Relaxed structures: Fm-3m SrF2(110) on R-3m Ba3As2O8(01-12)

2 cells of SrF2(110) on 1 of Ba3As2O8(01-12), with [001] along [2-1-10]; the film is strained by −0.4% and −4.4% in the plane and +2.2% along its normal. The learned potential PET-MAD placed the film on the substrate, for up to three pairs of terminations. DFT then relaxed up to 6 Å on each side of the interface, with the rest of the substrate held and the rest of the film rigid, and the same atoms of each slab alone.

The interface (8 As, 12 Ba, 36 F, 32 O and 18 Sr atoms), relaxed in r2SCAN+rVV10:
106
Lattice="5.7519 0 0 0 7.8091 0 0 0 50.4" pbc="T T F"
O 5.748 6.041 7.036
Ba 2.874 5.348 7.554
O 5.743 1.013 7.817
As 5.748 7.21 8.253
O 1.447 3.78 9.118
O 4.304 3.78 9.118
O 1.406 6.942 9.23
O 4.342 6.939 9.235
Ba 2.877 1.481 9.275
As 0 3.589 9.987
O 0.002 2.083 10.761
Ba 2.877 5.319 11.101
O 5.75 4.791 11.205
O 2.876 0.257 11.65
Ba 0.001 7.519 11.783
O 2.877 2.972 12.141
As 2.876 1.452 12.862
O 1.488 5.877 13.567
O 4.264 5.877 13.567
Ba 0 3.573 13.701
O 1.488 1.268 13.834
O 4.264 1.268 13.834
As 2.876 5.693 14.539
O 2.876 4.159 15.26
Ba 0 7.438 15.554
O 2.876 6.899 15.743
O 0 2.364 16.167
Ba 2.876 1.825 16.356
O 0 5.104 16.65
As 0 3.571 17.371
O 1.388 0.186 18.076
O 4.364 0.186 18.076
Ba 2.876 5.691 18.209
O 1.388 3.387 18.343
O 4.364 3.387 18.343
As 0 0.002 19.047
O 0 6.303 19.788
Ba 2.875 1.754 20.079
O 0 1.21 20.237
O 2.873 4.508 20.726
Ba 0 3.952 20.875
O 2.881 7.225 21.226
As 2.876 5.694 21.955
O 1.475 2.264 22.587
O 4.274 2.273 22.572
Ba 5.742 7.789 22.58
O 1.431 5.511 22.824
O 4.321 5.505 22.824
As 2.88 2.102 23.535
O 2.896 0.561 24.217
O 2.881 3.388 24.621
Ba 0.005 4.085 24.577
F 1.385 5.525 26.532
F 4.38 5.525 26.532
Sr 2.884 7.611 26.555
F 1.397 1.772 26.721
F 4.369 1.774 26.723
Sr 2.883 3.636 26.974
Sr 0.007 1.676 28.738
Sr 0.007 5.645 28.712
F 1.51 7.541 28.69
F 4.257 7.541 28.69
F 1.433 3.682 28.876
F 4.332 3.683 28.876
F 1.409 1.695 30.843
F 4.357 1.694 30.843
F 1.399 5.636 30.837
F 4.367 5.636 30.837
Sr 2.883 7.565 30.823
Sr 2.883 3.668 30.896
Sr 0.007 1.714 32.926
F 1.483 3.667 32.926
F 4.282 3.665 32.926
Sr 0.007 5.619 32.926
F 1.483 7.571 32.926
F 4.282 7.57 32.926
F 1.406 1.713 35.013
F 4.359 1.714 35.013
Sr 2.883 3.666 35.013
F 1.406 5.618 35.013
F 4.359 5.619 35.013
Sr 2.883 7.571 35.013
Sr 0.007 1.714 37.1
F 1.483 3.667 37.1
F 4.282 3.665 37.1
Sr 0.007 5.619 37.1
F 1.483 7.571 37.1
F 4.282 7.57 37.1
F 1.403 1.713 39.198
F 4.367 1.713 39.197
Sr 2.884 3.666 39.165
F 1.403 5.617 39.198
F 4.367 5.617 39.197
Sr 2.884 7.571 39.165
F 1.484 3.664 41.246
F 4.28 3.664 41.244
F 1.484 7.568 41.246
F 4.28 7.568 41.244
Sr 0.007 1.711 41.333
Sr 0.007 5.616 41.333
Sr 2.884 3.662 43.21
Sr 2.884 7.566 43.21
F 1.488 1.709 43.355
F 4.283 1.71 43.353
F 1.488 5.614 43.355
F 4.283 5.614 43.353

The strained slab of Fm-3m SrF2(110) alone (36 F and 18 Sr atoms), relaxed in r2SCAN+rVV10:
54
Lattice="5.7519 0 0 0 7.8091 0 0 0 30.24" pbc="T T F"
F 1.487 1.718 6.778
F 4.281 1.718 6.777
F 1.486 5.622 6.777
F 4.282 5.622 6.777
Sr 2.883 3.671 6.926
Sr 2.884 7.574 6.924
Sr 0.007 1.719 8.795
Sr 0.007 5.624 8.799
F 1.485 3.672 8.887
F 4.281 3.671 8.887
F 1.483 7.575 8.888
F 4.283 7.576 8.888
F 1.4 1.72 10.938
F 4.365 1.72 10.939
F 1.401 5.626 10.938
F 4.364 5.626 10.938
Sr 2.884 3.673 10.969
Sr 2.882 7.579 10.969
Sr 0.006 1.722 13.034
F 1.482 3.675 13.034
F 4.281 3.674 13.034
Sr 0.006 5.627 13.034
F 1.482 7.579 13.034
F 4.281 7.578 13.034
F 1.405 1.721 15.121
F 4.358 1.722 15.121
Sr 2.882 3.674 15.121
F 1.405 5.626 15.121
F 4.358 5.627 15.121
Sr 2.882 7.579 15.121
Sr 0.006 1.722 17.208
F 1.482 3.675 17.207
F 4.281 3.674 17.208
Sr 0.006 5.627 17.208
F 1.482 7.579 17.207
F 4.281 7.578 17.208
F 1.402 1.721 19.305
F 4.366 1.721 19.305
Sr 2.883 3.674 19.273
F 1.402 5.625 19.305
F 4.366 5.625 19.305
Sr 2.883 7.579 19.273
Sr 0.006 1.719 21.44
F 1.483 3.672 21.354
F 4.279 3.672 21.352
Sr 0.006 5.624 21.44
F 1.483 7.576 21.354
F 4.279 7.576 21.352
Sr 2.883 3.67 23.317
Sr 2.883 7.575 23.317
F 1.486 1.717 23.463
F 4.282 1.718 23.461
F 1.486 5.622 23.463
F 4.282 5.623 23.461
